Relaxed structures from a DFT study of Ru(dmbd) adsorbed on Ru(10-11)

They can include metastable forms and reference structures, such as a clean host or a free molecule. Learned potentials proposed many of the starting structures, and made any amorphous part.

A slab (C6H10Ru57), relaxed in rev-vdW-DF2 with the first 28 atoms held:
73
Lattice="9.7555 0 0 -4.8777 9.4871 0 0 0 25" pbc="T T F"
Ru 3.493 0 6
Ru 8.371 1.355 6
Ru 3.493 2.711 6
Ru -1.385 4.066 6
Ru 3.493 5.421 6
Ru -1.385 6.777 6
Ru 3.493 8.132 6
Ru 0.866 0 6.343
Ru 5.743 1.355 6.343
Ru 0.866 2.711 6.343
Ru 5.744 4.066 6.343
Ru 0.866 5.421 6.343
Ru 5.744 6.777 6.343
Ru 0.866 8.132 6.343
Ru 7.241 0 8.058
Ru 2.363 1.355 8.058
Ru 7.241 2.711 8.058
Ru 2.363 4.066 8.058
Ru -2.515 5.421 8.058
Ru 2.363 6.777 8.058
Ru -2.515 8.132 8.058
Ru 4.614 0 8.401
Ru -0.264 1.355 8.401
Ru 4.614 2.711 8.401
Ru -0.264 4.066 8.401
Ru 4.614 5.421 8.401
Ru -0.264 6.777 8.401
Ru 4.614 8.132 8.401
Ru 1.239 0.012 10.123
Ru 1.214 2.727 10.148
Ru 6.116 4.067 10.117
Ru 6.108 6.78 10.132
Ru 6.084 1.352 10.151
Ru 1.229 5.434 10.161
Ru 1.228 8.125 10.154
Ru 8.352 0.014 10.464
Ru 3.457 1.359 10.498
Ru 8.346 2.718 10.485
Ru 3.474 4.065 10.479
Ru -1.424 5.436 10.509
Ru 3.491 6.774 10.491
Ru -1.42 8.136 10.496
Ru 5.027 0 12.132
Ru 0.131 1.363 12.123
Ru 5.013 2.71 12.123
Ru 0.141 4.076 12.139
Ru 0.141 6.771 12.137
Ru 4.997 5.328 12.18
Ru 4.958 8.226 12.158
Ru 7.217 1.347 12.421
Ru 2.332 2.725 12.424
Ru 7.227 4.037 12.419
Ru 2.338 0.045 12.461
Ru 2.376 5.393 12.51
Ru 2.358 8.172 12.5
Ru -2.529 6.791 12.62
Ru 4.091 6.817 13.873
C -2.142 8.138 14.387
H -1.129 8.523 14.551
H -2.936 8.855 14.674
H -0.165 6.459 14.828
C -2.313 6.755 14.814
H 6.577 4.132 14.987
H -1.074 4.962 15.086
C -1.066 6.039 15.306
C 6.171 6.253 15.322
C 6.108 4.802 15.729
C 5.08 7.088 15.72
H 5.247 8.166 15.83
H 5.071 4.468 15.863
H -0.962 6.166 16.401
H 4.393 6.657 16.461
H 6.646 4.662 16.684

A slab (C6H10Ru57), relaxed in rev-vdW-DF2 with the first 28 atoms held:
73
Lattice="9.7555 0 0 -4.8777 9.4871 0 0 0 25" pbc="T T F"
Ru 3.493 0 6
Ru 8.371 1.355 6
Ru 3.493 2.711 6
Ru -1.385 4.066 6
Ru 3.493 5.421 6
Ru -1.385 6.777 6
Ru 3.493 8.132 6
Ru 0.866 0 6.343
Ru 5.743 1.355 6.343
Ru 0.866 2.711 6.343
Ru 5.744 4.066 6.343
Ru 0.866 5.421 6.343
Ru 5.744 6.777 6.343
Ru 0.866 8.132 6.343
Ru 7.241 0 8.058
Ru 2.363 1.355 8.058
Ru 7.241 2.711 8.058
Ru 2.363 4.066 8.058
Ru -2.515 5.421 8.058
Ru 2.363 6.777 8.058
Ru -2.515 8.132 8.058
Ru 4.614 0 8.401
Ru -0.264 1.355 8.401
Ru 4.614 2.711 8.401
Ru -0.264 4.066 8.401
Ru 4.614 5.421 8.401
Ru -0.264 6.777 8.401
Ru 4.614 8.132 8.401
Ru 1.241 0.017 10.119
Ru 6.093 1.355 10.149
Ru 1.217 2.728 10.147
Ru 6.118 4.063 10.119
Ru 6.105 6.781 10.144
Ru 1.236 5.425 10.178
Ru 1.226 8.127 10.153
Ru 3.467 1.364 10.499
Ru 8.354 2.711 10.476
Ru 3.476 4.055 10.476
Ru -1.402 5.432 10.485
Ru 3.464 6.771 10.5
Ru -1.409 8.142 10.49
Ru 3.47 9.486 10.477
Ru 0.125 1.36 12.121
Ru 5.031 2.707 12.123
Ru 0.093 4.075 12.137
Ru 0.121 6.79 12.134
Ru 0.148 9.484 12.146
Ru 4.988 5.353 12.17
Ru 5.003 8.252 12.163
Ru 2.353 0.021 12.43
Ru 7.218 1.353 12.423
Ru 7.22 4.061 12.418
Ru -2.563 6.788 12.45
Ru 2.339 2.683 12.464
Ru 2.377 8.162 12.494
Ru 2.371 5.378 12.647
Ru 4.209 6.75 13.919
C 2.638 3.963 14.375
H 2.047 3.013 14.519
H 3.689 3.851 14.646
H -0.009 4.194 14.623
C 1.935 5.153 14.817
H -0.108 5.927 15.013
H 1.178 7.816 15.12
C 0.476 5.013 15.191
C 2.688 6.273 15.438
C 4.024 6.135 15.942
C 1.885 7.473 15.893
H 4.492 5.151 16.045
H 2.546 8.315 16.141
H 0.393 4.759 16.266
H 4.377 6.879 16.663
H 1.301 7.229 16.799

A slab (C6H10Ru57), relaxed in rev-vdW-DF2 with the first 28 atoms held:
73
Lattice="9.7555 0 0 -4.8777 9.4871 0 0 0 25" pbc="T T F"
Ru 3.493 0 6
Ru 8.371 1.355 6
Ru 3.493 2.711 6
Ru -1.385 4.066 6
Ru 3.493 5.421 6
Ru -1.385 6.777 6
Ru 3.493 8.132 6
Ru 0.866 0 6.343
Ru 5.743 1.355 6.343
Ru 0.866 2.711 6.343
Ru 5.744 4.066 6.343
Ru 0.866 5.421 6.343
Ru 5.744 6.777 6.343
Ru 0.866 8.132 6.343
Ru 7.241 0 8.058
Ru 2.363 1.355 8.058
Ru 7.241 2.711 8.058
Ru 2.363 4.066 8.058
Ru -2.515 5.421 8.058
Ru 2.363 6.777 8.058
Ru -2.515 8.132 8.058
Ru 4.614 0 8.401
Ru -0.264 1.355 8.401
Ru 4.614 2.711 8.401
Ru -0.264 4.066 8.401
Ru 4.614 5.421 8.401
Ru -0.264 6.777 8.401
Ru 4.614 8.132 8.401
Ru 1.218 2.721 10.12
Ru 1.235 5.436 10.083
Ru 6.098 6.767 10.147
Ru 1.217 8.147 10.147
Ru -3.63 9.483 10.117
Ru 6.096 1.376 10.179
Ru 6.106 4.063 10.171
Ru 3.453 1.391 10.527
Ru 8.359 2.711 10.487
Ru 3.448 4.071 10.526
Ru -1.395 5.438 10.459
Ru 3.468 6.775 10.489
Ru -1.405 8.143 10.484
Ru 3.468 9.483 10.462
Ru 5.024 0.011 12.143
Ru 0.127 4.221 12.144
Ru 5.037 5.423 12.137
Ru 0.173 6.788 12.115
Ru 5.012 8.114 12.117
Ru 0.107 1.196 12.151
Ru 5.007 2.711 12.193
Ru -2.527 6.766 12.416
Ru 2.344 8.167 12.422
Ru -2.512 9.439 12.431
Ru 7.272 1.324 12.504
Ru 7.291 4.115 12.497
Ru 2.389 5.464 12.542
Ru 2.28 2.692 12.613
Ru -0.596 2.732 13.804
H 5.082 3.36 14.148
C 2.761 4.763 14.55
H 2.943 0.498 14.728
C 2.948 3.3 14.661
H 4.533 1.778 14.859
C 4.372 2.86 14.882
H 3.65 5.329 14.869
H 1.857 5.161 15.033
C 1.885 2.411 15.05
H 1.276 0.358 15.351
C 2.19 0.966 15.394
C 0.578 2.877 15.522
H 4.761 3.247 15.846
H 0.517 3.927 15.841
H 0.109 2.196 16.25
H 2.596 0.897 16.421

A slab (C6H10Ru57), relaxed in rev-vdW-DF2 with the first 28 atoms held:
73
Lattice="9.7555 0 0 -4.8777 9.4871 0 0 0 25" pbc="T T F"
Ru 3.493 0 6
Ru 8.371 1.355 6
Ru 3.493 2.711 6
Ru -1.385 4.066 6
Ru 3.493 5.421 6
Ru -1.385 6.777 6
Ru 3.493 8.132 6
Ru 0.866 0 6.343
Ru 5.743 1.355 6.343
Ru 0.866 2.711 6.343
Ru 5.744 4.066 6.343
Ru 0.866 5.421 6.343
Ru 5.744 6.777 6.343
Ru 0.866 8.132 6.343
Ru 7.241 0 8.058
Ru 2.363 1.355 8.058
Ru 7.241 2.711 8.058
Ru 2.363 4.066 8.058
Ru -2.515 5.421 8.058
Ru 2.363 6.777 8.058
Ru -2.515 8.132 8.058
Ru 4.614 0 8.401
Ru -0.264 1.355 8.401
Ru 4.614 2.711 8.401
Ru -0.264 4.066 8.401
Ru 4.614 5.421 8.401
Ru -0.264 6.777 8.401
Ru 4.614 8.132 8.401
Ru 6.11 1.372 10.127
Ru 1.212 2.713 10.149
Ru 1.24 5.423 10.126
Ru 1.234 8.131 10.147
Ru 1.225 0.008 10.153
Ru 6.092 4.081 10.152
Ru 6.108 6.79 10.155
Ru 8.343 0.007 10.485
Ru 3.472 1.366 10.483
Ru 8.345 2.725 10.486
Ru 3.476 4.07 10.49
Ru -1.407 5.434 10.485
Ru 3.476 6.784 10.491
Ru -1.398 8.144 10.498
Ru 0.113 1.362 12.143
Ru 5.003 2.716 12.141
Ru 0.136 4.076 12.132
Ru 5.011 8.138 12.14
Ru 4.999 0.029 12.172
Ru 5.022 5.436 12.15
Ru 0.126 6.723 12.174
Ru 7.217 1.377 12.426
Ru 2.327 2.714 12.422
Ru 7.213 4.067 12.424
Ru 2.349 5.415 12.424
Ru 2.326 0.054 12.509
Ru -2.502 6.75 12.492
Ru 2.345 8.133 12.45
Ru -0.829 8.291 13.991
H 1.723 0.142 15.219
C -2.473 8.789 15.386
H 0.246 5.994 15.518
H -2.987 7.837 15.539
H -1.558 6.314 15.648
C -0.552 6.733 15.588
H 3.292 1.711 15.901
C -1.212 9.083 15.991
H 5.014 1.313 16.056
C -0.232 8.021 16.091
H 1.572 9.25 16.131
H 1.848 7.498 16.267
C 4.004 1.015 16.366
C 1.174 8.317 16.55
H 3.937 1.139 17.46
H 1.192 8.41 17.65

A slab (C6H10Ru57), relaxed in rev-vdW-DF2 with the first 28 atoms held:
73
Lattice="9.7555 0 0 -4.8777 9.4871 0 0 0 25" pbc="T T F"
Ru 3.493 0 6
Ru 8.371 1.355 6
Ru 3.493 2.711 6
Ru -1.385 4.066 6
Ru 3.493 5.421 6
Ru -1.385 6.777 6
Ru 3.493 8.132 6
Ru 0.866 0 6.343
Ru 5.743 1.355 6.343
Ru 0.866 2.711 6.343
Ru 5.744 4.066 6.343
Ru 0.866 5.421 6.343
Ru 5.744 6.777 6.343
Ru 0.866 8.132 6.343
Ru 7.241 0 8.058
Ru 2.363 1.355 8.058
Ru 7.241 2.711 8.058
Ru 2.363 4.066 8.058
Ru -2.515 5.421 8.058
Ru 2.363 6.777 8.058
Ru -2.515 8.132 8.058
Ru 4.614 0 8.401
Ru -0.264 1.355 8.401
Ru 4.614 2.711 8.401
Ru -0.264 4.066 8.401
Ru 4.614 5.421 8.401
Ru -0.264 6.777 8.401
Ru 4.614 8.132 8.401
Ru 1.233 0.013 10.118
Ru 6.114 4.065 10.128
Ru 6.091 1.361 10.153
Ru 1.214 2.725 10.152
Ru 1.223 5.433 10.154
Ru 6.115 6.789 10.155
Ru 1.236 8.134 10.161
Ru 8.337 0 10.488
Ru 3.477 1.374 10.48
Ru 8.339 2.703 10.503
Ru 3.474 4.08 10.494
Ru -1.407 5.419 10.484
Ru 3.481 6.765 10.485
Ru -1.392 8.142 10.479
Ru 4.956 0.015 12.132
Ru 0.152 1.356 12.129
Ru 5.006 2.724 12.144
Ru 0.12 4.073 12.144
Ru 0.143 6.781 12.13
Ru 5.014 8.153 12.149
Ru 5.012 5.428 12.209
Ru 2.337 0.006 12.413
Ru 2.339 2.725 12.422
Ru 7.207 4.085 12.428
Ru -2.511 6.787 12.446
Ru 7.232 1.363 12.46
Ru 2.357 5.367 12.498
Ru 2.382 8.236 12.545
Ru 3.825 6.753 13.986
C 2.276 9.269 14.45
H 7.183 0.918 14.488
H -0.197 0.903 14.668
H 1.293 8.982 14.855
H 1.353 6.835 15.219
C 3.437 8.707 15.196
C 9.429 0.186 15.499
C 2.327 6.535 15.608
H -4.233 9.191 15.666
C 3.328 7.488 15.955
H 2.33 5.577 16.133
H 9.174 0.776 16.4
H 5.385 7.312 16.677
C 4.351 7.148 17.014
H 4.251 6.098 17.319
H 4.198 7.778 17.907
